Relaxed point defects in AgHg2GaTe4 (I-42m)

Each is one defect in a periodic cell, named by the atoms that it adds and removes. Nearby atoms may have rearranged, and its site needn't be the most stable one. Unless it was free, the lattice is the bulk crystal's, which may come from another functional.

Ag in place of one Te atom (Ag7Ga6Hg12Te23, charge -1), loosely relaxed in r2SCAN+rVV10:
48
Lattice="3.2103 -9.6308 -6.2845 3.2103 9.6308 -6.2845 9.6308 -3.2103 6.2845" pbc="T T T"
Hg 6.367 -3.079 -9.499
Te 11.106 -1.283 -8.065
Te 5.122 4.594 -7.929
Te 8.023 -4.785 -7.842
Te 5.045 -1.428 -7.66
Ag 7.802 2.348 -7.141
Ga 6.553 -6.351 -6.361
Ag 9.776 -3.072 -6.439
Ag 3.332 3.262 -6.295
Ga 6.366 6.317 -6.34
Ga 6.662 0.328 -6.207
Ag 3.213 9.47 -6.193
Te 4.92 -4.826 -4.951
Te 7.915 -8.03 -4.881
Te 11.319 -4.825 -4.898
Te 7.935 -1.662 -4.852
Te 14.293 -1.631 -4.875
Te 7.896 4.662 -4.909
Te 11.27 1.307 -4.798
Te 5.05 7.949 -4.754
Te 4.663 1.395 -4.703
Hg 3.617 -6.867 -3.482
Hg 9.662 -6.521 -3.341
Hg 6.369 -3.236 -3.119
Hg 9.498 -0.248 -3.081
Hg 12.869 2.943 -3.118
Hg 6.243 3.03 -3.142
Hg 9.417 6.337 -3.105
Hg 5.712 -8.767 -2.99
Hg 12.875 -3.349 -3.046
Hg 3.008 -0.027 -2.963
Te 8.222 -4.747 -1.578
Te 11.204 4.69 -1.56
Te 11.187 -8.055 -1.502
Te 8.101 1.637 -1.483
Te 4.726 -1.716 -1.432
Te 11.236 -1.687 -1.391
Te 1.578 1.724 -1.334
Ga 9.603 -9.707 -0.162
Ag 12.854 -6.309 -0.083
Ga 9.659 -3.228 0.046
Ag 6.461 -0.054 0.006
Ga 9.655 3.204 -0.025
Ag 6.91 -6.199 0.285
Te 11.207 1.657 1.442
Te 11.125 -4.846 1.531
Te 8.05 -1.763 1.524
Hg 9.627 -0.018 3.112

Ag in place of one Te atom (Ag7Ga6Hg12Te23, charge -3), relaxed in r2SCAN+rVV10:
48
Lattice="3.2103 -9.6308 -6.2845 3.2103 9.6308 -6.2845 9.6308 -3.2103 6.2845" pbc="T T T"
Hg 6.425 -3.025 -9.554
Hg 7.155 0.793 -9.525
Te 11.103 -1.346 -8.124
Te 5.18 4.537 -7.919
Te 7.93 -4.798 -7.808
Te 4.877 -1.534 -7.691
Ag 7.291 2.668 -7.353
Ag 9.705 -3.066 -6.463
Ga 12.683 -0.117 -6.438
Ga 6.48 0.428 -6.439
Ga 6.436 -6.327 -6.262
Ag 3.267 3.3 -6.323
Ga 6.348 6.252 -6.33
Ag 3.356 -3.374 -6.23
Ag 15.915 -3.243 -6.082
Te 7.909 -1.48 -4.986
Te 7.919 -8.018 -4.889
Te 11.309 -4.793 -4.936
Te 14.329 -1.291 -4.797
Te 11.241 1.501 -4.84
Te 7.972 4.707 -4.844
Te 5.104 7.961 -4.827
Te 4.611 1.458 -4.684
Te 4.768 -5.152 -4.633
Hg 6.316 -3.183 -3.433
Hg 9.633 -6.418 -3.31
Hg 13.005 -3.226 -3.251
Hg 9.554 -0.124 -3.18
Hg 13.002 2.957 -3.178
Hg 6.253 3.104 -3.159
Hg 9.544 6.322 -3.031
Hg 3.064 -0.041 -2.9
Hg 6.541 -7.936 -2.209
Te 8.202 -4.58 -1.606
Te 11.098 -8.042 -1.475
Te 4.766 -1.791 -1.46
Te 11.261 -1.649 -1.507
Te 8.056 1.629 -1.485
Te 11.275 4.653 -1.492
Te 1.542 1.705 -1.325
Ag 6.641 -6.254 -0.032
Ga 9.74 -3.189 -0.005
Ag 6.437 -0.105 0.003
Ga 9.621 3.199 -0.041
Te 11.234 -4.822 1.476
Te 8.102 -1.767 1.51
Te 11.153 1.676 1.461
Hg 9.58 0.011 3.168

Ag in place of one Te atom (Ag7Ga6Hg12Te23, charge -2, atomic moments summing to 0.7 μB), relaxed in r2SCAN+rVV10:
48
Lattice="3.2103 -9.6308 -6.2845 3.2103 9.6308 -6.2845 9.6308 -3.2103 6.2845" pbc="T T T"
Ag 6.402 0.011 -12.336
Hg 6.437 -3.06 -9.565
Hg 7.031 0.579 -9.352
Te 11.123 -1.341 -8.081
Te 5.201 4.569 -7.929
Te 7.935 -4.804 -7.802
Te 4.764 -1.639 -7.712
Ag 7.239 2.564 -7.38
Ag 9.681 -3.053 -6.456
Ga 6.358 0.201 -6.473
Ga 12.73 -0.118 -6.421
Ag 3.253 3.341 -6.36
Ga 6.369 6.293 -6.355
Ga 6.442 -6.34 -6.259
Ag 3.287 -3.447 -6.158
Te 7.901 -1.453 -4.978
Te 11.295 -4.787 -4.934
Te 11.276 1.529 -4.862
Te 7.897 -8.025 -4.847
Te 14.393 -1.283 -4.764
Te 4.725 1.535 -4.78
Te 7.996 4.778 -4.847
Te 5.141 7.989 -4.765
Te 4.766 -5.193 -4.611
Hg 6.296 -3.212 -3.417
Hg 9.619 -6.401 -3.309
Hg 12.977 -3.192 -3.274
Hg 9.589 -0.049 -3.194
Hg 12.952 3.013 -3.123
Hg 6.333 3.172 -3.148
Hg 3.119 -0.046 -3.027
Hg 9.601 6.375 -3.039
Hg 6.509 -8.017 -2.188
Te 8.169 -4.594 -1.604
Te 11.098 -8.05 -1.494
Te 4.778 -1.735 -1.48
Te 11.249 -1.637 -1.52
Te 8.064 1.647 -1.482
Te 1.622 1.691 -1.397
Te 11.296 4.716 -1.448
Ag 6.561 -6.282 -0.062
Ga 9.719 -3.18 -0.027
Ag 6.428 -0.059 0.012
Ga 9.628 3.225 -0.039
Te 11.207 -4.818 1.455
Te 8.108 -1.73 1.487
Te 11.15 1.682 1.452
Hg 9.589 0.012 3.174

Ag in place of one Ga atom (Ag7Ga5Hg12Te24, charge -2), relaxed in r2SCAN+rVV10:
48
Lattice="3.2103 -9.6308 -6.2845 3.2103 9.6308 -6.2845 9.6308 -3.2103 6.2845" pbc="T T T"
Hg 6.292 -3.178 -9.445
Te 7.923 -4.805 -7.751
Te 4.797 -1.615 -7.774
Te 11.262 -1.528 -7.798
Te 8.044 1.612 -7.773
Te 4.919 4.866 -7.774
Ga 6.402 -6.359 -6.286
Ag 9.66 -3.209 -6.281
Ag 6.43 -0.015 -6.298
Ga 12.804 -0.032 -6.28
Ag 3.256 3.257 -6.26
Ag 15.997 -3.248 -6.205
Te 8.003 -7.958 -4.924
Te 11.28 -4.909 -4.858
Te 4.888 -4.789 -4.834
Te 8.04 -1.615 -4.786
Te 14.359 -1.515 -4.773
Te 11.277 1.5 -4.781
Te 4.828 1.592 -4.785
Te 7.94 4.845 -4.792
Te 4.893 7.943 -4.785
Hg 6.395 -9.495 -3.183
Hg 3.35 -6.435 -3.161
Hg 9.586 -6.415 -3.174
Hg 12.866 -3.316 -3.154
Hg 6.542 -3.194 -3.124
Hg 9.641 -0.166 -3.113
Hg 3.224 0.141 -3.109
Hg 6.286 3.194 -3.113
Hg 12.847 3.178 -3.149
Hg 9.602 6.414 -3.15
Te 11.116 -8.119 -1.489
Te 4.743 -1.685 -1.499
Te 8.115 1.667 -1.545
Te 11.17 4.739 -1.467
Te 8.136 -4.776 -1.403
Te 11.274 -1.695 -1.422
Te 1.601 1.677 -1.38
Ag 12.754 -6.442 -0.059
Ag 6.471 -0.031 -0.094
Ag 6.44 -6.411 0.026
Ga 3.223 -3.208 0.006
Ga 9.705 -3.219 0.021
Ga 9.604 3.18 -0.02
Te 11.139 1.633 1.43
Te 11.211 -4.75 1.53
Te 8.098 -1.691 1.455
Hg 9.625 -0.015 3.149

Ag in place of one Ga atom (Ag7Ga5Hg12Te24, charge -1, atomic moments summing to 0.7 μB), relaxed in r2SCAN+rVV10:
48
Lattice="3.2103 -9.6308 -6.2845 3.2103 9.6308 -6.2845 9.6308 -3.2103 6.2845" pbc="T T T"
Hg 6.308 -3.168 -9.456
Te 7.925 -4.805 -7.758
Te 4.782 -1.624 -7.777
Te 11.258 -1.532 -7.797
Te 8.053 1.61 -7.773
Te 4.912 4.852 -7.769
Ga 6.407 -6.365 -6.293
Ag 9.646 -3.197 -6.287
Ag 6.426 -0.018 -6.326
Ga 12.806 -0.031 -6.29
Ag 3.262 3.239 -6.256
Ag 16.003 -3.235 -6.2
Te 8.004 -7.959 -4.923
Te 11.272 -4.899 -4.856
Te 4.891 -4.796 -4.833
Te 8.019 -1.597 -4.772
Te 14.363 -1.51 -4.773
Te 11.284 1.507 -4.785
Te 4.841 1.562 -4.766
Te 7.947 4.843 -4.796
Te 4.895 7.949 -4.79
Hg 6.405 -9.502 -3.192
Hg 3.345 -6.429 -3.162
Hg 9.592 -6.425 -3.174
Hg 12.864 -3.298 -3.166
Hg 6.524 -3.202 -3.114
Hg 9.652 -0.135 -3.12
Hg 3.21 0.12 -3.093
Hg 6.309 3.204 -3.12
Hg 12.844 3.183 -3.145
Hg 9.607 6.405 -3.149
Te 11.125 -8.113 -1.483
Te 4.743 -1.687 -1.491
Te 8.109 1.663 -1.535
Te 11.181 4.749 -1.46
Te 8.13 -4.78 -1.415
Te 11.269 -1.695 -1.425
Te 1.6 1.677 -1.387
Ag 6.468 -0.033 -0.082
Ag 6.446 -6.413 0.026
Ag 12.757 -6.442 -0.036
Ga 3.219 -3.215 0.005
Ga 9.688 -3.219 0.017
Ga 9.613 3.188 -0.032
Te 11.146 1.629 1.437
Te 11.203 -4.751 1.528
Te 8.09 -1.69 1.459
Hg 9.617 -0.016 3.15

Hg in place of one Te atom (Ag6Ga6Hg13Te23, charge -2), loosely relaxed in r2SCAN+rVV10:
48
Lattice="3.2103 -9.6308 -6.2845 3.2103 9.6308 -6.2845 9.6308 -3.2103 6.2845" pbc="T T T"
Hg 7.353 1.219 -9.896
Hg 6.446 -2.942 -9.62
Te 11.004 -1.308 -8.103
Te 5.223 4.524 -7.996
Te 7.924 -4.761 -7.908
Te 4.778 -1.579 -7.738
Hg 7.862 1.547 -7.021
Ag 9.589 -3.033 -6.455
Ga 12.582 -0.099 -6.4
Ag 3.281 3.399 -6.382
Ga 6.447 -6.263 -6.344
Ga 6.279 6.231 -6.341
Ag 3.233 -3.372 -6.214
Ag 15.947 -3.267 -6.141
Ga 6.139 -0.013 -6.073
Te 8.072 -7.874 -5.01
Te 11.359 -4.673 -4.978
Te 14.306 -1.271 -4.866
Te 8.005 4.729 -4.924
Te 7.808 -1.639 -4.777
Te 11.215 1.525 -4.779
Te 5.145 7.996 -4.834
Te 4.757 -5.142 -4.71
Te 4.569 1.52 -4.65
Hg 9.801 -6.293 -3.325
Hg 6.182 -3.34 -3.194
Hg 13.001 -3.074 -3.218
Hg 9.517 -0.092 -3.169
Hg 6.356 3.173 -3.207
Hg 9.425 6.378 -3.056
Hg 12.968 2.914 -2.986
Hg 2.996 -0.113 -2.935
Hg 6.847 -7.869 -2.436
Te 8.261 -4.574 -1.575
Te 11.032 -8.05 -1.465
Te 11.233 -1.597 -1.467
Te 8.045 1.668 -1.486
Te 11.222 4.713 -1.544
Te 4.707 -1.756 -1.411
Te 1.568 1.735 -1.371
Ag 6.689 -6.275 -0.112
Ga 9.622 3.242 -0.054
Ag 6.48 -0.14 -0.035
Ga 9.732 -3.141 0.055
Te 11.136 -4.854 1.506
Te 11.144 1.729 1.468
Te 8.087 -1.732 1.555
Hg 9.561 0.067 3.186

Hg in place of one Te atom (Ag6Ga6Hg13Te23, charge -4), loosely relaxed in r2SCAN+rVV10:
48
Lattice="3.2103 -9.6308 -6.2845 3.2103 9.6308 -6.2845 9.6308 -3.2103 6.2845" pbc="T T T"
Ag 6.347 -0.052 -12.42
Hg 6.482 -3.035 -9.582
Hg 6.815 1.64 -8.889
Te 11.018 -1.301 -8.126
Te 7.974 -4.932 -7.958
Te 5.299 4.832 -7.928
Te 4.689 -1.752 -7.823
Ag 9.732 -3.19 -6.588
Ga 6.366 0.088 -6.59
Ga 12.726 -0.19 -6.506
Ga 6.456 -6.36 -6.342
Ag 3.227 -3.463 -6.174
Hg 8.119 1.725 -5.452
Te 11.291 -4.843 -4.973
Te 7.805 -1.904 -5.001
Te 4.404 1.414 -5.049
Te 7.827 -8.096 -4.931
Te 14.369 -1.381 -4.894
Te 7.913 5.002 -4.891
Te 11.406 1.395 -4.789
Te 4.717 -5.271 -4.705
Te 5.046 8.238 -4.663
Hg 6.202 2.925 -3.45
Hg 9.57 -6.53 -3.437
Hg 9.442 -0.347 -3.372
Hg 6.129 -3.368 -3.277
Hg 12.996 -3.229 -3.321
Hg 3.034 -0.029 -3.071
Hg 9.51 6.512 -3.115
Hg 12.897 2.992 -2.969
Hg 6.489 -7.901 -1.965
Te 11.078 -8.081 -1.563
Te 8.28 -4.599 -1.647
Te 11.269 -1.611 -1.593
Te 8.197 1.68 -1.634
Te 4.8 -1.589 -1.512
Te 11.201 4.784 -1.542
Te 1.55 1.701 -1.429
Ag 12.94 0.303 -0.3
Ag 6.528 0.122 -0.085
Ga 9.64 3.214 -0.082
Ga 9.78 -3.147 -0.049
Ga 3.112 -3.016 0.01
Ag 6.926 -6.047 0.199
Te 8.136 -1.675 1.412
Te 11.231 1.707 1.372
Te 11.115 -4.865 1.454
Hg 9.643 0.073 3.085

Hg in place of one Te atom (Ag6Ga6Hg13Te23, charge -1, atomic moments summing to 0.6 μB), relaxed in r2SCAN+rVV10:
48
Lattice="3.2103 -9.6308 -6.2845 3.2103 9.6308 -6.2845 9.6308 -3.2103 6.2845" pbc="T T T"
Ag 6.405 0.031 -12.254
Hg 6.439 -3.012 -9.615
Te 11.107 -1.371 -8.046
Te 5.155 4.627 -7.956
Te 7.985 -4.77 -7.929
Te 4.788 -1.629 -7.711
Hg 7.766 1.444 -7.168
Ga 6.496 -6.264 -6.399
Ag 9.573 -3.026 -6.431
Ga 12.708 -0.112 -6.391
Ag 3.275 3.37 -6.378
Ga 6.24 6.331 -6.303
Ga 6.101 -0.026 -6.055
Te 8.064 -7.898 -5.03
Te 11.301 -4.714 -4.973
Te 7.981 4.727 -4.991
Te 4.83 -4.97 -4.839
Te 7.797 -1.633 -4.778
Te 11.248 1.471 -4.81
Te 14.259 -1.385 -4.699
Te 5.145 8.079 -4.688
Te 4.566 1.538 -4.646
Hg 4.216 -7.677 -3.761
Hg 9.757 -6.362 -3.326
Hg 9.535 -0.111 -3.178
Hg 6.402 3.158 -3.235
Hg 9.512 6.303 -3.152
Hg 6.269 -3.324 -3.092
Hg 12.851 -3.237 -3.113
Hg 2.998 -0.1 -2.958
Hg 12.871 2.998 -2.973
Hg 6.845 -8.226 -2.48
Te 8.229 -4.688 -1.557
Te 11.076 -8.098 -1.503
Te 8.086 1.676 -1.502
Te 4.689 -1.73 -1.412
Te 11.197 -1.623 -1.443
Te 1.581 1.725 -1.361
Te 11.252 4.808 -1.448
Ag 6.647 -6.421 -0.155
Ag 6.497 -0.108 -0.07
Ga 9.632 3.265 -0.054
Ag 12.739 -6.506 0.034
Ga 9.68 -3.175 0.041
Te 11.147 1.719 1.444
Te 11.092 -4.835 1.528
Te 8.07 -1.72 1.519
Hg 9.621 0.021 3.144

Hg in place of one Te atom (Ag6Ga6Hg13Te23, charge -3, atomic moments summing to 0.6 μB), loosely relaxed in r2SCAN+rVV10:
48
Lattice="3.2103 -9.6308 -6.2845 3.2103 9.6308 -6.2845 9.6308 -3.2103 6.2845" pbc="T T T"
Ag 6.384 -0.051 -12.388
Hg 6.449 -3.004 -9.631
Hg 6.773 1.434 -8.829
Te 11.039 -1.273 -8.071
Te 7.907 -4.867 -7.946
Te 5.29 4.758 -7.898
Te 4.66 -1.753 -7.815
Ag 9.66 -3.135 -6.569
Ga 12.743 -0.154 -6.454
Ga 6.435 -6.37 -6.356
Ga 6.211 0.03 -6.446
Ga 6.306 6.529 -6.253
Ag 3.238 -3.51 -6.172
Hg 8.103 1.763 -5.746
Te 7.864 -8.099 -4.988
Te 11.263 -4.833 -5.008
Te 7.772 -1.776 -4.955
Te 14.396 -1.367 -4.852
Te 4.511 1.489 -4.851
Te 7.984 4.98 -4.855
Te 11.412 1.468 -4.771
Te 4.712 -5.305 -4.69
Te 5.095 8.203 -4.652
Hg 9.592 -6.555 -3.456
Hg 12.975 -3.241 -3.359
Hg 9.52 -0.265 -3.376
Hg 6.302 3.101 -3.368
Hg 6.101 -3.38 -3.305
Hg 3.009 -0.091 -3.036
Hg 9.53 6.543 -3.042
Hg 12.97 3.015 -2.94
Hg 6.486 -7.839 -2.137
Te 8.294 -4.574 -1.719
Te 8.158 1.672 -1.673
Te 11.081 -8.09 -1.566
Te 11.291 -1.625 -1.59
Te 4.769 -1.657 -1.488
Te 11.236 4.788 -1.53
Te 1.541 1.69 -1.449
Ag 12.922 0.234 -0.239
Ga 9.779 -3.164 -0.068
Ag 6.527 0.054 -0.123
Ga 9.619 3.238 -0.132
Ag 6.948 -6.046 0.103
Te 11.141 -4.874 1.427
Te 8.13 -1.697 1.402
Te 11.179 1.726 1.352
Hg 9.626 0.05 3.072

Hg in place of one Ga atom (Ag6Ga5Hg13Te24, charge -1), loosely relaxed in r2SCAN+rVV10:
48
Lattice="3.2103 -9.6308 -6.2845 3.2103 9.6308 -6.2845 9.6308 -3.2103 6.2845" pbc="T T T"
Hg 6.373 -3.217 -9.457
Te 7.945 -4.837 -7.751
Te 4.765 -1.65 -7.841
Te 11.276 -1.541 -7.785
Te 8.081 1.653 -7.836
Te 4.899 4.875 -7.771
Ga 6.412 -6.38 -6.283
Ag 9.661 -3.228 -6.307
Hg 6.425 -0.007 -6.287
Ga 12.811 -0.018 -6.286
Ag 3.227 3.259 -6.292
Ga 6.431 6.411 -6.277
Ag 16.019 -3.229 -6.239
Te 7.996 -7.957 -4.89
Te 11.279 -4.908 -4.851
Te 4.882 -4.818 -4.832
Te 14.36 -1.531 -4.803
Te 11.285 1.519 -4.794
Te 7.951 4.852 -4.796
Te 4.887 7.948 -4.81
Te 8.08 -1.653 -4.728
Te 4.772 1.636 -4.721
Hg 6.427 -9.575 -3.189
Hg 3.26 -6.416 -3.178
Hg 9.599 -6.418 -3.158
Hg 12.828 -3.261 -3.177
Hg 9.619 6.416 -3.153
Hg 6.462 -3.216 -3.111
Hg 9.659 -0.076 -3.103
Hg 3.184 0.051 -3.097
Hg 6.373 3.197 -3.101
Hg 12.834 3.198 -3.143
Te 11.13 -8.115 -1.487
Te 4.747 -1.676 -1.47
Te 8.116 1.661 -1.497
Te 11.174 4.752 -1.464
Te 8.125 -4.766 -1.425
Te 11.248 -1.686 -1.434
Te 1.62 1.678 -1.403
Ag 12.77 -6.452 -0.031
Ag 6.451 -6.396 0.031
Ga 9.677 -3.211 0.011
Ag 6.455 -0.018 -0.049
Ga 9.626 3.197 -0.006
Te 11.15 1.639 1.441
Te 11.192 -4.76 1.502
Te 8.097 -1.681 1.46
Hg 9.63 -0.01 3.147

Ga in place of one Te atom (Ag6Ga7Hg12Te23, charge +1), loosely relaxed in r2SCAN+rVV10:
48
Lattice="3.2103 -9.6308 -6.2845 3.2103 9.6308 -6.2845 9.6308 -3.2103 6.2845" pbc="T T T"
Ag 6.39 -0.078 -12.422
Hg 6.381 -3.072 -9.506
Te 11.257 -1.503 -7.919
Te 4.89 4.791 -7.869
Te 7.971 -4.781 -7.831
Te 4.937 -1.481 -7.68
Ga 7.89 1.529 -7.551
Ga 6.472 -6.379 -6.406
Ag 9.691 -3.143 -6.344
Ag 3.24 3.275 -6.27
Ga 6.322 6.398 -6.312
Ga 6.422 0.15 -6.152
Te 8.026 -7.939 -4.954
Te 7.852 4.673 -4.961
Te 4.938 -4.849 -4.904
Te 11.327 -4.814 -4.851
Te 11.135 1.392 -4.917
Te 7.933 -1.597 -4.842
Te 14.415 -1.476 -4.719
Te 4.713 1.496 -4.713
Te 5.049 8.049 -4.689
Hg 12.695 3.11 -3.275
Hg 9.543 6.234 -3.282
Hg 9.658 -6.411 -3.246
Hg 3.555 -6.453 -3.092
Hg 6.405 -3.212 -3.132
Hg 12.885 -3.23 -3.108
Hg 9.517 -0.161 -3.079
Hg 6.301 3.109 -3.087
Hg 3.071 -0.05 -3.023
Hg 6.417 -9.066 -2.947
Te 11.152 -8.079 -1.501
Te 8.132 -4.757 -1.525
Te 4.718 -1.725 -1.464
Te 8.077 1.646 -1.473
Te 11.193 4.743 -1.495
Te 11.207 -1.666 -1.431
Te 1.587 1.667 -1.394
Ga 9.633 -9.687 -0.065
Ag 6.448 -6.447 -0.11
Ag 6.448 -0.096 -0.05
Ag 12.828 -6.417 -0.049
Ga 9.653 -3.217 0.013
Ga 9.62 3.215 -0.026
Te 11.149 -4.819 1.483
Te 8.072 -1.727 1.493
Te 11.168 1.692 1.471
Hg 9.636 -0.011 3.13

Ga in place of one Te atom (Ag6Ga7Hg12Te23, charge -1), relaxed in r2SCAN+rVV10:
48
Lattice="3.2103 -9.6308 -6.2845 3.2103 9.6308 -6.2845 9.6308 -3.2103 6.2845" pbc="T T T"
Hg 6.447 -3.069 -9.608
Hg 6.561 3.006 -9.229
Te 11.196 -1.477 -7.957
Te 7.938 -4.84 -7.839
Te 4.816 4.931 -7.829
Te 4.913 -1.559 -7.749
Ga 7.686 1.624 -7.505
Ag 9.669 -3.191 -6.396
Ga 12.806 -0.151 -6.351
Ga 6.451 -6.381 -6.31
Ag 3.243 3.23 -6.305
Ga 6.29 6.435 -6.279
Ga 6.498 -0.04 -6.218
Ag 3.332 9.467 -6.15
Te 7.918 4.684 -5.013
Te 7.979 -7.986 -4.876
Te 4.811 -4.943 -4.854
Te 11.347 -4.827 -4.879
Te 14.447 -1.533 -4.864
Te 7.955 -1.693 -4.775
Te 11.276 1.447 -4.85
Te 4.8 1.452 -4.813
Te 5.176 8.094 -4.59
Hg 9.691 -6.401 -3.268
Hg 9.512 6.322 -3.267
Hg 12.95 -3.193 -3.176
Hg 9.578 -0.071 -3.156
Hg 6.328 3.154 -3.175
Hg 12.733 3.246 -3.19
Hg 6.323 -3.328 -3.149
Hg 3.143 -0.026 -3.089
Hg 6.775 -8.461 -2.333
Te 11.115 -8.109 -1.488
Te 8.149 -4.767 -1.502
Te 4.725 -1.725 -1.468
Te 11.219 -1.672 -1.492
Te 8.063 1.65 -1.493
Te 11.145 4.81 -1.464
Te 1.636 1.649 -1.412
Ag 6.45 -6.553 -0.196
Ag 12.834 -6.456 -0.06
Ga 9.673 -3.203 -0.019
Ag 6.432 -0.075 -0.035
Ga 9.634 3.189 -0.034
Te 11.172 -4.79 1.443
Te 8.097 -1.713 1.471
Te 11.167 1.652 1.461
Hg 9.623 -0.009 3.174

Ga in place of one Te atom (Ag6Ga7Hg12Te23, charge -3), relaxed in r2SCAN+rVV10:
48
Lattice="3.2103 -9.6308 -6.2845 3.2103 9.6308 -6.2845 9.6308 -3.2103 6.2845" pbc="T T T"
Hg 6.386 -3.098 -9.485
Hg 9.046 0.244 -9.109
Hg 6.755 2.717 -9.103
Te 11.258 -1.473 -7.858
Te 7.972 -4.829 -7.811
Te 4.952 4.836 -7.837
Te 4.892 -1.523 -7.709
Ga 8.244 1.792 -7.293
Ga 6.639 0.175 -6.445
Ga 6.456 -6.364 -6.306
Ag 9.696 -3.168 -6.327
Ag 16.006 -3.227 -6.251
Ga 12.814 -0.089 -6.312
Ag 3.28 3.266 -6.3
Ga 6.36 6.382 -6.305
Te 4.787 -4.969 -4.852
Te 7.833 -8.047 -4.842
Te 11.303 -4.889 -4.829
Te 7.909 -1.635 -4.838
Te 14.442 -1.454 -4.798
Te 4.831 1.467 -4.839
Te 11.323 1.522 -4.806
Te 7.973 4.89 -4.8
Te 4.929 7.989 -4.836
Hg 9.556 -6.523 -3.281
Hg 6.326 -3.302 -3.219
Hg 12.967 -3.224 -3.209
Hg 9.598 -0.103 -3.232
Hg 6.336 3.175 -3.222
Hg 3.177 0.015 -3.119
Hg 12.862 3.141 -3.095
Hg 9.583 6.449 -3.092
Te 11.125 -8.093 -1.494
Te 8.163 -4.726 -1.531
Te 4.747 -1.707 -1.477
Te 11.253 -1.642 -1.51
Te 8.092 1.652 -1.532
Te 11.171 4.743 -1.475
Te 1.633 1.688 -1.449
Ga 9.69 -3.177 -0.055
Ag 12.826 -6.442 -0.037
Ag 6.389 0.026 -0.027
Ga 9.613 3.198 -0.031
Ag 6.592 -6.261 0.08
Te 8.078 -1.694 1.423
Te 11.152 -4.766 1.462
Te 11.165 1.663 1.451
Hg 9.595 -0.011 3.123

Ga in place of one Te atom (Ag6Ga7Hg12Te23, charge -2, atomic moments summing to 0.6 μB), relaxed in r2SCAN+rVV10:
48
Lattice="3.2103 -9.6308 -6.2845 3.2103 9.6308 -6.2845 9.6308 -3.2103 6.2845" pbc="T T T"
Hg 6.457 -3.027 -9.57
Hg 6.622 2.866 -9.258
Te 7.955 -4.839 -7.856
Te 11.189 -1.486 -7.942
Te 4.881 4.919 -7.812
Te 4.878 -1.572 -7.721
Ga 7.753 1.733 -7.361
Ag 9.647 -3.176 -6.378
Ga 12.784 -0.149 -6.367
Ga 6.468 -6.373 -6.325
Ga 6.497 0.011 -6.268
Ag 3.269 3.254 -6.298
Ga 6.279 6.453 -6.228
Ag 3.292 9.477 -6.163
Te 7.964 4.75 -4.989
Te 7.998 -7.989 -4.917
Te 4.82 -4.957 -4.857
Te 11.348 -4.823 -4.878
Te 14.421 -1.528 -4.881
Te 7.922 -1.667 -4.781
Te 4.786 1.452 -4.787
Te 11.29 1.459 -4.848
Te 5.142 8.152 -4.59
Hg 9.685 -6.426 -3.293
Hg 12.958 -3.19 -3.164
Hg 9.595 -0.081 -3.175
Hg 6.371 3.178 -3.224
Hg 9.461 6.341 -3.213
Hg 6.32 -3.323 -3.149
Hg 3.134 -0.033 -3.079
Hg 12.754 3.177 -3.127
Hg 6.51 -8.621 -2.523
Te 11.111 -8.125 -1.505
Te 8.162 -4.773 -1.523
Te 4.72 -1.726 -1.452
Te 11.225 -1.663 -1.476
Te 8.09 1.662 -1.507
Te 11.154 4.803 -1.473
Te 1.629 1.66 -1.409
Ag 6.524 -6.556 -0.195
Ag 6.464 -0.082 -0.053
Ag 12.805 -6.476 -0.044
Ga 9.673 -3.215 -0.016
Ga 9.65 3.202 -0.033
Te 11.151 -4.809 1.466
Te 8.095 -1.732 1.479
Te 11.19 1.682 1.471
Hg 9.632 -0.014 3.14

Ga in place of one Ag atom (Ag5Ga7Hg12Te24, charge +2), relaxed in r2SCAN+rVV10:
48
Lattice="3.2103 -9.6308 -6.2845 3.2103 9.6308 -6.2845 9.6308 -3.2103 6.2845" pbc="T T T"
Hg 6.325 -3.225 -9.381
Te 7.895 -4.932 -7.772
Te 11.243 -1.572 -7.768
Te 4.881 4.842 -7.752
Te 4.871 -1.537 -7.712
Te 7.965 1.549 -7.667
Ag 9.556 -3.247 -6.326
Ag 3.227 3.181 -6.28
Ga 6.383 -6.444 -6.217
Ga 6.401 -0.002 -6.217
Ag 9.634 3.221 -6.212
Te 7.99 -7.986 -4.842
Te 4.858 -4.861 -4.809
Te 11.259 -4.872 -4.84
Te 7.966 -1.566 -4.811
Te 14.452 -1.63 -4.829
Te 4.854 1.547 -4.765
Te 11.349 1.494 -4.816
Te 7.919 4.928 -4.802
Te 4.796 8.043 -4.825
Hg 3.222 -0.101 -3.165
Hg 9.624 -0.016 -3.162
Hg 6.43 -9.512 -3.104
Hg 3.312 -6.425 -3.101
Hg 9.594 -6.403 -3.138
Hg 12.795 -3.315 -3.115
Hg 6.446 -3.226 -3.131
Hg 6.428 3.207 -3.13
Te 11.172 -8.077 -1.478
Te 4.795 -1.643 -1.46
Te 11.215 -1.649 -1.501
Te 1.585 1.59 -1.458
Te 8.178 1.737 -1.493
Te 11.246 4.818 -1.469
Te 8.071 -4.776 -1.444
Ga 9.639 -9.667 -0.072
Ga 3.202 -3.175 -0.064
Ga 9.664 -3.209 -0.058
Ag 6.49 0.062 -0.062
Ag 12.836 -6.43 -0.012
Ga 12.83 6.414 -0.012
Ga 9.669 3.231 0.082
Te 11.178 -4.758 1.428
Te 8.104 -1.664 1.39
Te 11.196 1.622 1.479
Hg 9.726 -6.462 3.095
Hg 6.403 -3.104 3.075
Hg 9.523 0.013 3.102
